Relaxed surfaces of Tl2Hf5B8 (P-6m2)

Miller indices refer to the conventional cell with roughly a = 3.2 Å, c = 43.6 Å. A slab's termination, or an adsorbate's site, needn't be the most stable one. Unless it was free, the lattice is the bulk crystal's, which may come from another functional.

A (0001) slab (32 B, 20 Hf and 8 Tl atoms), relaxed in r2SCAN:
60
Lattice="3.1686 0 0 0 5.4881 0 0 0 59.0013" pbc="T T F"
Tl 1.584 0.754 8.002
Tl 0 1.821 10.656
Tl 1.584 4.522 10.652
Hf 0 0.01 13.265
Hf 1.584 2.752 13.255
B 1.584 0.924 14.922
B 0 1.838 14.928
B 0 3.667 14.92
B 1.584 4.581 14.927
Hf 0 0.008 16.66
Hf 1.584 2.753 16.658
B 1.584 0.923 18.392
B 0 1.838 18.393
B 0 3.667 18.392
B 1.584 4.582 18.393
Hf 0 0.008 20.123
Hf 1.584 2.752 20.123
B 1.584 0.923 21.855
B 0 1.837 21.854
B 0 3.667 21.855
B 1.584 4.581 21.854
Hf 0 0.008 23.589
Hf 1.584 2.752 23.589
B 1.584 0.923 25.327
B 0 1.837 25.317
B 0 3.667 25.327
B 1.584 4.582 25.317
Hf 0 0.008 26.981
Hf 1.584 2.752 26.98
Tl 0 1.833 29.501
Tl 1.584 4.578 29.501
Hf 0 0.008 32.021
Hf 1.584 2.752 32.021
B 1.584 0.923 33.674
B 0 1.837 33.684
B 0 3.667 33.674
B 1.584 4.581 33.684
Hf 0 0.008 35.412
Hf 1.584 2.752 35.412
B 1.584 0.923 37.146
B 0 1.837 37.148
B 0 3.667 37.146
B 1.584 4.581 37.148
Hf 0 0.008 38.878
Hf 1.584 2.752 38.878
B 1.584 0.923 40.609
B 0 1.837 40.608
B 0 3.667 40.609
B 1.584 4.582 40.609
Hf 0 0.009 42.343
Hf 1.584 2.752 42.341
B 1.584 0.923 44.081
B 0 1.837 44.074
B 0 3.668 44.08
B 1.584 4.582 44.073
Hf 0 0.008 45.746
Hf 1.584 2.754 45.737
Tl 0 1.778 48.349
Tl 1.584 4.565 48.346
Tl 0 3.498 50.999

A (10-17) slab (80 B, 50 Hf and 20 Tl atoms), relaxed in r2SCAN with the first 50 atoms held:
150
Lattice="3.1686 0 0 1.5843 48.0112 0 0 0 27.4708" pbc="T T F"
B 3.169 8.715 11.545
B 3.169 36.247 11.587
Tl 1.584 20.529 11.712
B 3.169 0.897 12.125
Tl 1.584 16.916 12.131
Tl 3.169 23.777 12.132
Tl 1.584 44.352 12.132
B 3.169 28.43 12.167
Hf 1.584 26.541 12.341
Hf 3.169 47.027 12.301
B 1.584 8.35 12.384
B 1.584 35.882 12.426
Hf 3.169 6.398 12.53
Hf 3.169 33.929 12.572
B 1.584 4.446 12.676
B 1.584 31.977 12.718
Hf 1.584 13.785 12.761
Hf 1.584 41.311 12.8
B 3.169 11.892 12.932
B 3.169 39.421 12.973
B 3.169 4.079 13.513
B 3.169 31.611 13.556
Hf 1.584 2.123 13.658
Hf 1.584 29.656 13.701
B 3.169 0.174 13.805
B 1.584 11.53 13.772
B 3.169 27.702 13.846
B 1.584 39.063 13.815
Hf 3.169 9.572 13.915
Hf 3.169 37.105 13.958
B 1.584 7.617 14.06
B 1.584 35.149 14.102
Tl 3.169 19.431 14.227
Tl 3.169 15.818 14.646
Tl 1.584 22.679 14.647
Tl 3.169 43.254 14.646
B 3.169 47.81 14.639
B 1.584 27.332 14.682
Hf 1.584 45.929 14.816
B 3.169 7.252 14.899
Hf 3.169 25.443 14.856
B 3.169 34.784 14.941
Hf 1.584 5.3 15.045
Hf 1.584 32.831 15.086
B 3.169 3.348 15.19
B 3.169 30.879 15.233
Hf 3.169 12.687 15.275
Hf 3.169 40.213 15.315
B 1.584 10.794 15.447
B 1.584 38.323 15.488
Hf 3.169 8.459 7.61
Hf 1.584 15.677 7.622
Hf 3.169 35.996 7.65
B 1.584 6.697 7.781
B 1.584 34.238 7.824
Hf 1.584 43.278 7.754
B 3.169 14.036 8.02
B 3.169 41.611 8.044
B 3.169 6.245 8.447
B 3.169 33.785 8.491
Hf 1.584 4.31 8.679
B 1.584 13.617 8.733
Hf 1.584 31.851 8.722
B 1.584 41.175 8.748
B 3.169 2.469 8.886
Hf 3.169 11.728 8.942
B 3.169 30.018 8.935
B 1.584 9.77 9.034
Hf 3.169 39.278 8.984
Tl 3.169 18.004 9.083
Tl 3.169 22.255 9.121
B 1.584 37.311 9.072
Tl 3.169 45.581 9.129
Tl 1.584 25.171 9.205
B 1.584 2.001 9.526
B 1.584 29.552 9.58
Hf 3.169 0.177 9.808
Hf 3.169 27.722 9.844
B 3.169 9.409 9.862
B 3.169 36.948 9.901
Hf 1.584 7.49 10.069
Hf 1.584 35.027 10.11
B 3.169 5.517 10.164
Hf 3.169 14.895 10.249
B 3.169 33.054 10.208
Hf 3.169 42.438 10.293
B 1.584 12.976 10.428
B 1.584 40.516 10.463
B 1.584 5.153 10.996
B 1.584 32.689 11.039
Hf 3.169 3.226 11.191
B 3.169 12.608 11.247
Hf 3.169 30.766 11.24
B 1.584 1.28 11.301
B 1.584 28.815 11.343
B 3.169 40.148 11.285
Hf 1.584 10.653 11.401
Hf 1.584 38.193 11.439
B 1.584 2.967 16.016
Hf 3.169 1.017 16.116
B 1.584 30.504 16.057
Hf 3.169 28.559 16.15
B 3.169 10.435 16.274
B 3.169 37.98 16.329
B 3.169 47.1 16.33
Hf 1.584 8.466 16.373
B 1.584 26.628 16.366
Hf 1.584 36.005 16.419
B 3.169 6.531 16.582
B 3.169 34.066 16.625
B 3.169 26.264 17.195
Tl 1.584 42.166 17.21
B 1.584 46.724 17.162
Tl 1.584 14.677 17.323
Tl 1.584 18.499 17.273
Hf 1.584 24.34 17.345
Hf 3.169 44.829 17.312
B 1.584 6.17 17.42
B 1.584 33.703 17.461
Hf 3.169 4.161 17.572
Tl 3.169 21.588 17.587
Hf 3.169 31.701 17.611
B 1.584 2.207 17.725
Hf 1.584 11.536 17.802
B 1.584 29.753 17.752
Hf 1.584 39.077 17.894
B 3.169 9.702 17.987
B 3.169 37.238 18.042
B 3.169 1.779 18.421
B 3.169 29.326 18.452
B 1.584 9.275 18.649
Hf 1.584 27.534 18.687
B 1.584 36.795 18.698
Hf 3.169 47.98 18.653
Hf 3.169 7.485 18.893
B 3.169 25.589 18.864
Hf 3.169 35.016 18.939
B 1.584 46.021 18.853
B 1.584 5.457 19.174
B 1.584 32.986 19.216
B 3.169 45.53 19.546
B 3.169 5.261 19.633
B 1.584 25.147 19.563
B 3.169 32.792 19.676
Tl 3.169 16.492 19.838
Tl 3.169 41.127 19.805
Hf 1.584 43.904 19.94
Tl 3.169 13.236 19.997
Hf 3.169 23.563 20.055
Tl 1.584 20.753 20.505

A (10-18) slab (80 B, 50 Hf and 20 Tl atoms), relaxed in r2SCAN with the first 59 atoms held:
150
Lattice="3.1686 0 0 0 49.1734 0 0 0 27.2847" pbc="T T F"
Tl 0 18.417 11.407
B 0 34.822 11.414
Hf 1.584 8.406 11.523
B 0 30.898 11.5
Hf 1.584 32.859 11.457
B 0 6.507 11.598
B 0 23.062 11.68
Hf 1.584 21.167 11.756
Hf 1.584 45.887 11.823
B 0 47.847 11.779
B 0 43.932 11.87
B 1.584 30.491 12.319
B 1.584 6.102 12.418
B 1.584 26.576 12.411
Hf 0 28.533 12.365
B 1.584 2.18 12.506
Hf 0 4.139 12.461
Tl 1.584 38.965 12.458
B 1.584 43.516 12.684
Hf 0 41.628 12.765
B 0 33.997 13.047
Hf 1.584 35.894 12.97
B 0 26.167 13.229
B 0 1.772 13.325
Tl 0 13.97 13.277
B 0 22.25 13.319
Hf 1.584 24.208 13.274
B 0 47.032 13.416
Hf 1.584 48.989 13.37
Tl 0 10.34 13.51
Tl 1.584 17.192 13.862
Hf 0 31.634 13.912
B 1.584 33.597 13.869
Hf 0 7.181 13.979
B 1.584 29.673 13.956
B 1.584 5.282 14.053
B 1.584 21.837 14.135
Hf 0 19.942 14.212
B 1.584 46.622 14.234
B 1.584 42.707 14.326
Hf 0 44.662 14.278
Hf 1.584 27.308 14.82
B 0 29.266 14.775
Hf 1.584 2.914 14.917
B 0 4.877 14.874
B 0 25.351 14.866
Tl 0 37.74 14.914
B 0 0.955 14.961
B 0 42.291 15.14
Hf 1.584 40.403 15.22
Hf 0 34.668 15.426
B 1.584 32.772 15.502
Tl 1.584 12.745 15.732
Hf 0 22.983 15.729
B 1.584 24.942 15.685
B 1.584 0.547 15.78
B 1.584 21.025 15.774
Hf 0 47.764 15.826
B 1.584 45.807 15.872
Tl 1.584 41.396 7.183
B 1.584 4.675 7.73
Hf 0 6.454 7.658
B 1.584 28.787 7.775
Hf 0 44.207 7.831
Tl 0 12.524 7.884
B 1.584 45.883 7.909
Hf 1.584 38.197 7.954
Tl 0 17.142 8.234
B 0 28.574 8.225
B 0 36.529 8.257
B 0 4.194 8.374
Hf 1.584 26.536 8.406
Hf 1.584 2.232 8.496
Tl 1.584 19.98 8.505
B 0 0.45 8.639
B 0 24.734 8.562
B 1.584 36.042 8.933
Hf 0 34.055 9.018
B 1.584 7.668 9.15
Hf 0 9.525 9.102
B 1.584 32.221 9.136
B 1.584 24.267 9.189
Hf 0 22.436 9.338
Hf 0 47.119 9.293
B 1.584 49.103 9.279
B 1.584 45.145 9.481
B 0 31.757 9.817
Tl 0 40.209 9.808
B 0 27.782 9.944
Hf 1.584 29.794 9.89
B 0 7.271 9.962
B 0 3.377 10.052
Hf 1.584 5.351 10.065
Tl 1.584 14.937 10.35
Hf 1.584 42.842 10.307
B 0 44.736 10.252
Hf 0 37.146 10.532
B 1.584 35.221 10.578
Tl 1.584 11.6 10.829
B 1.584 27.378 10.763
B 1.584 2.966 10.864
B 1.584 23.473 10.884
Hf 0 25.437 10.874
B 1.584 48.252 10.946
Hf 0 1.034 10.966
Tl 1.584 9.018 16.221
Hf 1.584 30.404 16.322
B 0 32.349 16.302
B 0 28.469 16.417
B 0 4.051 16.503
Hf 1.584 5.953 16.45
B 0 20.605 16.577
Tl 0 15.911 16.687
Hf 1.584 18.696 16.651
Hf 1.584 43.455 16.679
B 0 45.415 16.696
B 0 41.512 16.77
Hf 0 26.082 17.222
B 1.584 28.062 17.228
B 1.584 3.646 17.323
B 1.584 24.151 17.33
Hf 0 1.642 17.399
B 1.584 48.852 17.45
Tl 1.584 36.524 17.635
B 1.584 41.133 17.558
Hf 1.584 33.374 17.82
Hf 0 39.247 17.921
Hf 1.584 21.778 18.13
B 0 23.748 18.139
B 0 31.546 18.054
B 0 48.37 18.131
B 0 19.871 18.237
Hf 1.584 46.559 18.26
B 0 44.588 18.38
Tl 0 11.271 18.584
B 1.584 31.043 18.665
Hf 0 4.847 18.81
Hf 0 29.19 18.775
B 1.584 19.394 18.918
B 1.584 27.243 18.905
B 1.584 2.866 19.023
Tl 0 7.868 19.028
B 1.584 44.094 19.005
B 1.584 40.457 19.16
Hf 0 42.253 19.186
Hf 0 17.748 19.271
B 0 2.671 19.488
Tl 1.584 14.872 19.511
B 0 26.759 19.547
Hf 1.584 24.989 19.626

A (10-18) slab (80 B, 50 Hf and 20 Tl atoms), relaxed in r2SCAN with the first 60 atoms held:
150
Lattice="3.1686 0 0 0 49.1734 0 0 0 27.2829" pbc="T T F"
B 0 31.716 11.411
B 0 7.328 11.51
B 0 27.801 11.503
Hf 1.584 29.758 11.457
B 0 3.405 11.598
Hf 1.584 5.364 11.553
Tl 0 40.19 11.55
B 0 44.741 11.776
Hf 1.584 42.853 11.857
B 1.584 35.222 12.139
Hf 0 37.119 12.062
B 1.584 27.393 12.321
B 1.584 2.997 12.417
Tl 1.584 15.195 12.369
B 1.584 23.475 12.411
Hf 0 25.433 12.366
Hf 0 1.04 12.462
B 1.584 48.257 12.508
Tl 1.584 11.565 12.602
Tl 0 18.417 12.954
B 0 30.898 13.048
Hf 1.584 32.859 13.004
B 0 34.822 12.961
B 0 6.507 13.145
Hf 1.584 8.406 13.071
B 0 23.062 13.227
Hf 1.584 21.167 13.304
B 0 47.847 13.326
B 0 43.932 13.418
Hf 1.584 45.887 13.37
Hf 0 28.533 13.912
B 1.584 30.491 13.867
Hf 0 4.139 14.009
B 1.584 6.102 13.966
B 1.584 26.576 13.958
Tl 1.584 38.965 14.006
B 1.584 2.18 14.053
B 1.584 43.516 14.232
Hf 0 41.628 14.312
Hf 1.584 35.894 14.518
B 0 33.997 14.594
Tl 0 13.97 14.824
Hf 1.584 24.208 14.821
B 0 26.167 14.777
B 0 1.772 14.872
B 0 22.25 14.866
Hf 1.584 48.989 14.918
B 0 47.032 14.964
Tl 0 10.34 15.058
Tl 1.584 17.192 15.409
B 1.584 33.597 15.417
Hf 0 7.181 15.526
B 1.584 29.673 15.503
Hf 0 31.634 15.46
B 1.584 5.282 15.601
B 1.584 21.837 15.683
Hf 0 19.942 15.759
Hf 0 44.662 15.826
B 1.584 46.622 15.782
B 1.584 42.707 15.873
Tl 1.584 13.782 6.995
Tl 0 20.961 7.513
B 1.584 1.588 7.739
Hf 0 3.355 7.654
B 1.584 25.69 7.812
Hf 1.584 10.615 8.043
Hf 1.584 35.276 8.097
B 0 37.083 8.131
B 0 25.478 8.264
B 0 33.433 8.273
B 0 1.102 8.38
B 0 8.94 8.357
Hf 1.584 23.487 8.444
Hf 1.584 48.328 8.509
B 0 46.481 8.629
Tl 1.584 41.388 8.838
B 1.584 32.938 8.902
B 1.584 8.475 9.034
Hf 0 30.963 9.023
B 1.584 4.598 9.142
B 1.584 29.145 9.149
Hf 0 6.569 9.154
B 1.584 45.98 9.246
Hf 1.584 38.285 9.357
Hf 0 44.141 9.415
Tl 0 16.793 9.554
B 0 36.378 9.719
Tl 0 12.749 9.813
B 0 28.67 9.833
Hf 1.584 26.71 9.896
B 0 4.196 9.952
B 0 24.689 9.953
B 0 0.285 10.056
Hf 1.584 2.264 10.061
Tl 1.584 19.761 10.258
B 1.584 36.025 10.517
Hf 0 9.647 10.633
B 1.584 32.107 10.584
Hf 0 34.069 10.601
B 1.584 7.731 10.702
Hf 0 22.4 10.848
B 1.584 24.291 10.774
B 1.584 49.051 10.866
B 1.584 45.163 10.971
Hf 0 47.117 10.964
Hf 1.584 27.315 16.317
B 0 29.267 16.335
Hf 1.584 2.913 16.415
B 0 4.872 16.396
B 0 25.383 16.417
B 0 0.968 16.52
Tl 0 37.683 16.604
Hf 1.584 40.39 16.729
B 0 42.287 16.698
B 1.584 32.771 17.019
Hf 0 34.659 17.001
Hf 0 23 17.216
B 1.584 24.969 17.227
B 1.584 0.566 17.34
B 1.584 21.087 17.314
Hf 0 47.725 17.396
B 1.584 45.762 17.472
Tl 1.584 8.938 17.766
Tl 1.584 13.377 17.841
B 0 32.357 17.799
Hf 1.584 5.9 17.928
B 0 28.408 18
Hf 1.584 30.393 17.988
B 0 4.088 18.11
B 0 20.688 18.123
B 0 45.292 18.147
Hf 1.584 18.849 18.206
Hf 1.584 43.454 18.259
Tl 0 16.218 18.357
B 0 41.472 18.357
B 1.584 27.887 18.641
B 1.584 3.624 18.736
Hf 0 26.11 18.787
Hf 0 1.808 18.878
B 1.584 24.15 18.906
B 1.584 40.925 19.011
B 1.584 48.946 19.057
Tl 1.584 36.477 19.246
Hf 0 39.269 19.295
B 0 31.615 19.359
Hf 1.584 33.244 19.436
B 0 23.669 19.549
B 0 48.734 19.509
Hf 1.584 21.888 19.625
Tl 0 11.002 19.707

A (10-18) slab (80 B, 50 Hf and 20 Tl atoms), relaxed in r2SCAN with the first 52 atoms held:
150
Lattice="3.1686 0 0 0 49.1734 0 0 0 27.0714" pbc="T T F"
B 1.584 42.707 11.31
Hf 1.584 27.308 11.805
B 0 29.266 11.76
B 0 0.955 11.946
Hf 1.584 2.914 11.902
B 0 4.877 11.859
B 0 25.351 11.851
Tl 0 37.74 11.899
B 0 42.291 12.125
Hf 1.584 40.403 12.205
Hf 0 34.668 12.411
B 1.584 32.772 12.487
Tl 1.584 12.745 12.717
Hf 0 22.983 12.714
B 1.584 24.942 12.67
B 1.584 0.547 12.765
B 1.584 21.025 12.759
Hf 0 47.764 12.811
B 1.584 45.807 12.857
Tl 1.584 9.115 12.951
Tl 0 15.967 13.302
B 0 32.372 13.31
Hf 1.584 5.956 13.419
B 0 28.448 13.396
Hf 1.584 30.409 13.353
B 0 4.057 13.494
B 0 20.612 13.576
Hf 1.584 18.717 13.652
Hf 1.584 43.437 13.719
B 0 45.397 13.675
B 0 41.482 13.766
B 1.584 28.041 14.215
B 1.584 3.652 14.314
B 1.584 24.126 14.307
Hf 0 26.083 14.261
Hf 0 1.689 14.357
Tl 1.584 36.515 14.354
B 1.584 48.903 14.402
B 1.584 41.066 14.58
Hf 0 39.178 14.661
B 0 31.547 14.942
Hf 1.584 33.443 14.866
B 0 23.717 15.125
Tl 0 11.52 15.173
B 0 19.8 15.215
Hf 1.584 21.758 15.17
B 0 48.495 15.22
B 0 44.581 15.312
Hf 1.584 46.538 15.266
Tl 0 7.89 15.406
Tl 1.584 14.742 15.758
B 1.584 31.147 15.765
Tl 1.584 11.325 7.295
Tl 1.584 15.992 7.472
Hf 0 36.882 7.459
B 1.584 35.235 7.706
Tl 0 18.86 7.808
Hf 0 25.508 7.825
Hf 0 1.057 7.919
B 1.584 27.259 7.889
B 1.584 2.813 7.975
B 1.584 23.614 7.992
B 1.584 48.339 8.083
Hf 1.584 8.218 8.402
B 0 34.757 8.389
Hf 1.584 32.806 8.488
B 0 23.144 8.607
B 0 31.014 8.614
B 0 6.581 8.727
Hf 1.584 21.293 8.74
B 0 47.852 8.702
Hf 1.584 45.889 8.854
Tl 1.584 39.111 8.97
B 0 44.037 8.975
Hf 0 28.522 9.255
B 1.584 30.507 9.255
Hf 0 4.086 9.354
B 1.584 6.082 9.389
B 1.584 26.557 9.462
B 1.584 2.121 9.551
B 1.584 43.541 9.589
Hf 0 41.696 9.766
Tl 0 14.139 9.975
B 0 33.983 10.031
Hf 1.584 35.927 9.988
Tl 0 10.342 10.177
B 0 26.161 10.247
B 0 1.738 10.341
B 0 22.282 10.307
Hf 1.584 24.228 10.322
B 0 47.013 10.397
Hf 1.584 48.966 10.41
Tl 1.584 17.332 10.568
B 1.584 33.578 10.843
B 1.584 29.658 10.924
B 1.584 5.265 11.019
Hf 0 7.194 10.999
Hf 0 31.628 10.953
B 1.584 21.862 11.108
Hf 0 19.966 11.177
B 1.584 46.604 11.21
Hf 0 44.663 11.316
Hf 0 29.178 15.751
Hf 0 4.724 15.901
B 1.584 27.234 15.861
B 1.584 2.818 15.953
B 1.584 19.402 16.047
Hf 0 17.487 16.05
Hf 0 42.214 16.121
B 1.584 44.183 16.148
B 1.584 40.273 16.237
B 0 22.929 16.73
Hf 1.584 24.871 16.66
B 0 26.822 16.671
Hf 1.584 0.453 16.756
B 0 2.393 16.755
B 0 47.688 16.825
Tl 0 35.274 16.861
B 0 39.84 17.041
Hf 1.584 37.942 17.091
Hf 0 32.122 17.404
B 1.584 22.538 17.518
B 1.584 30.266 17.464
B 1.584 47.293 17.611
B 1.584 18.574 17.671
Hf 0 20.573 17.717
B 1.584 43.327 17.825
Hf 0 45.323 17.822
Tl 1.584 9.742 17.897
B 0 29.76 18.089
Hf 1.584 27.939 18.221
Hf 1.584 3.396 18.295
Tl 1.584 6.479 18.293
B 0 18.045 18.328
B 0 25.976 18.367
B 0 1.548 18.462
Tl 0 13.554 18.54
B 0 42.814 18.46
Hf 1.584 16.397 18.573
Hf 1.584 41.018 18.598
B 0 39.051 18.693
B 1.584 25.489 18.986
B 1.584 1.087 19.085
B 1.584 21.844 19.092
Hf 0 23.6 19.152
B 1.584 46.593 19.184
Hf 0 48.349 19.245
Tl 1.584 34.097 19.396
B 1.584 38.525 19.363
Hf 0 36.876 19.664

A (10-15) slab (64 B, 40 Hf and 16 Tl atoms), relaxed in r2SCAN with the first 50 atoms held:
120
Lattice="3.1686 0 0 1.5843 46.0908 0 0 0 25.3359" pbc="T T F"
B 1.584 2.087 10.678
B 3.169 35.798 10.65
Hf 1.584 14.686 10.774
B 1.584 39.375 10.808
B 1.584 9.242 10.993
Hf 1.584 33.872 11.008
B 3.169 12.823 11.151
B 1.584 28.362 11.206
Hf 3.169 7.318 11.351
B 3.169 31.948 11.366
B 3.169 1.806 11.549
Tl 3.169 20.459 11.616
Hf 3.169 26.503 11.585
B 1.584 5.393 11.709
Tl 1.584 23.733 11.679
B 3.169 39.112 11.684
Hf 3.169 46.046 11.93
B 1.584 12.555 12.026
Hf 1.584 37.181 12.04
Tl 1.584 43.368 12.053
B 1.584 31.675 12.239
Hf 3.169 10.624 12.382
Tl 3.169 16.912 12.427
B 3.169 35.252 12.396
B 3.169 5.12 12.582
Hf 3.169 29.748 12.597
B 1.584 8.697 12.739
Hf 1.584 3.192 12.939
B 1.584 27.822 12.954
Hf 1.584 40.418 13.049
B 3.169 1.27 13.298
B 1.584 34.981 13.27
Hf 3.169 13.87 13.394
B 3.169 38.558 13.427
B 3.169 8.425 13.613
Hf 3.169 33.055 13.628
B 1.584 12.006 13.771
B 3.169 27.545 13.826
Hf 1.584 6.501 13.971
B 1.584 31.131 13.986
B 1.584 0.989 14.168
Tl 1.584 19.642 14.236
Hf 1.584 25.686 14.204
B 3.169 4.576 14.329
Tl 3.169 22.916 14.299
B 1.584 38.295 14.303
Hf 1.584 45.229 14.549
B 3.169 11.738 14.646
Hf 3.169 36.364 14.659
Tl 3.169 42.551 14.672
Hf 1.584 4.731 7.82
B 1.584 10.141 7.815
Hf 1.584 41.868 7.81
B 1.584 29.326 8.044
Hf 3.169 15.26 8.088
B 3.169 2.99 8.175
B 1.584 36.493 8.159
B 3.169 10.003 8.308
B 3.168 40.299 8.311
Hf 3.169 34.744 8.379
B 3.169 29.165 8.531
B 1.584 13.678 8.64
Tl 3.169 24.672 8.648
Hf 1.584 8.049 8.792
Tl 1.585 21.764 8.845
B 1.584 32.891 8.834
B 1.584 2.609 8.866
Tl 3.169 44.273 8.92
Hf 1.584 27.265 9.014
B 3.169 6.16 9.107
B 1.584 39.922 9.065
Hf 3.169 0.815 9.331
Tl 1.585 17.709 9.294
Hf 3.169 37.959 9.343
B 3.169 13.345 9.408
B 3.169 32.548 9.561
Hf 1.584 11.441 9.755
B 1.584 36.049 9.83
B 1.584 5.883 9.967
Hf 1.584 30.631 9.954
B 3.169 9.497 10.118
B 3.169 28.636 10.337
Hf 3.169 4.011 10.377
Hf 3.168 41.277 10.464
Hf 1.584 9.798 14.94
B 3.169 30.876 14.866
B 1.584 34.449 14.989
B 1.584 4.312 15.202
Tl 1.584 16.021 15.232
Hf 1.584 28.925 15.154
B 3.169 7.926 15.353
Hf 3.169 2.354 15.583
B 3.169 27.052 15.564
B 3.169 34.167 15.825
Hf 3.169 39.528 15.751
B 1.584 0.425 15.925
Hf 1.584 12.986 16.043
B 1.584 7.65 16.21
B 1.584 37.71 16.17
Hf 1.584 32.26 16.329
B 3.169 11.173 16.44
B 1.584 26.77 16.425
Hf 3.169 5.757 16.529
B 3.169 0.054 16.701
B 3.169 30.311 16.651
Hf 3.168 24.964 16.778
B 3.169 37.316 16.846
B 1.584 3.805 17.017
B 1.584 10.8 17.144
Tl 1.584 22.253 17.222
Hf 3.169 44.542 17.235
Tl 3.167 18.341 17.258
Hf 1.584 35.467 17.283
B 1.584 29.917 17.357
Tl 1.584 41.776 17.402
B 3.169 3.662 17.509
Hf 3.169 9.068 17.501
B 3.169 33.729 17.494
Hf 3.169 28.195 17.714
Tl 3.169 14.992 18.085

A (10-13) slab (64 B, 40 Hf and 16 Tl atoms), relaxed in r2SCAN with the first 46 atoms held:
120
Lattice="3.1686 0 0 1.5843 44.7648 0 0 0 25.3787" pbc="T T F"
B 3.169 35.063 10.834
B 3.169 5.833 10.949
Hf 1.584 40.27 10.877
Hf 1.584 11.107 11.005
Hf 3.169 26.279 11.052
B 1.584 31.492 11.096
B 1.584 2.252 11.209
Tl 1.584 23.539 11.469
B 3.169 38.467 11.471
B 3.169 9.235 11.585
Hf 1.584 14.449 11.63
Hf 3.169 29.62 11.677
B 1.584 34.896 11.733
Hf 3.169 0.458 11.804
B 1.584 5.664 11.847
Tl 3.169 20.28 11.79
B 3.169 12.642 12.222
Tl 3.169 42.578 12.24
B 1.584 27.749 12.257
Hf 3.169 33.025 12.314
Hf 3.169 3.791 12.428
B 1.584 38.308 12.371
B 1.584 9.068 12.484
B 1.584 31.156 12.895
B 1.584 1.924 13.009
Tl 3.169 16.853 13.01
Hf 3.169 36.432 12.951
Hf 3.169 7.198 13.065
B 1.584 12.479 13.122
B 3.169 27.576 13.155
B 1.584 34.558 13.531
B 1.584 5.329 13.646
Hf 3.169 39.765 13.575
Hf 3.169 10.603 13.702
Hf 1.584 25.774 13.749
B 3.169 30.987 13.794
B 3.169 1.747 13.906
Tl 3.169 23.034 14.167
B 1.584 37.962 14.168
B 1.584 8.731 14.282
Hf 3.169 13.944 14.327
Hf 1.584 29.116 14.374
B 3.169 34.391 14.43
B 3.169 5.159 14.545
Tl 1.584 19.775 14.487
Hf 3.169 44.718 14.501
Tl 3.169 18.77 7.535
Hf 3.169 37.383 7.681
Hf 3.169 8.152 7.802
B 1.584 32.132 7.841
B 1.584 13.345 7.86
B 3.169 28.523 7.933
B 1.584 2.813 7.964
Tl 3.168 24.31 8.212
B 1.584 35.69 8.243
Hf 3.168 40.625 8.205
Hf 3.169 11.638 8.323
Hf 1.584 26.92 8.306
B 3.169 32.01 8.324
B 1.584 6.48 8.357
B 3.169 2.731 8.463
Hf 3.169 14.781 8.778
B 1.584 38.913 8.812
B 1.584 9.719 8.906
Tl 1.584 21.537 8.882
Hf 1.584 30.041 8.938
B 3.169 35.432 9.01
B 3.169 6.214 9.137
Tl 1.584 43.057 9.114
Hf 1.584 0.889 9.153
B 1.584 13.098 9.588
B 3.169 28.25 9.646
Hf 1.584 33.599 9.626
Hf 1.584 4.346 9.708
B 3.168 38.761 9.695
B 3.169 9.564 9.787
Tl 1.585 17.223 9.976
B 3.169 31.659 10.18
B 3.169 2.421 10.313
Hf 1.584 36.95 10.319
Hf 1.584 7.724 10.43
B 3.169 12.959 10.449
B 1.584 28.066 10.498
B 1.584 12.153 14.873
B 3.169 27.261 14.932
Hf 1.584 32.495 14.949
Tl 1.584 42.086 15.007
Hf 1.584 3.267 15.062
B 3.169 37.816 15.081
B 3.169 8.569 15.198
B 3.169 30.656 15.593
B 3.169 1.447 15.695
B 3.169 11.984 15.73
Hf 1.584 35.871 15.656
Hf 1.584 6.628 15.753
B 1.584 27.092 15.787
Tl 1.585 16.255 16.09
B 3.169 34 16.24
Hf 1.584 39.327 16.335
B 3.169 4.791 16.365
Hf 1.585 10.2 16.445
B 1.584 30.493 16.473
B 1.584 1.286 16.576
Hf 3.169 25.394 16.598
B 3.169 37.45 16.939
Tl 1.583 22.523 17.05
B 1.584 33.736 17.02
B 1.584 4.534 17.134
B 3.169 8.219 17.056
Hf 1.584 13.307 17.061
Hf 3.169 28.564 17.057
Hf 1.584 44.325 17.221
B 3.169 11.734 17.44
B 1.584 37.335 17.435
B 1.584 8.098 17.535
B 1.584 26.866 17.511
Tl 3.169 18.983 17.586
Hf 3.169 32.065 17.576
Hf 3.169 2.842 17.698
Tl 3.169 41.683 17.797
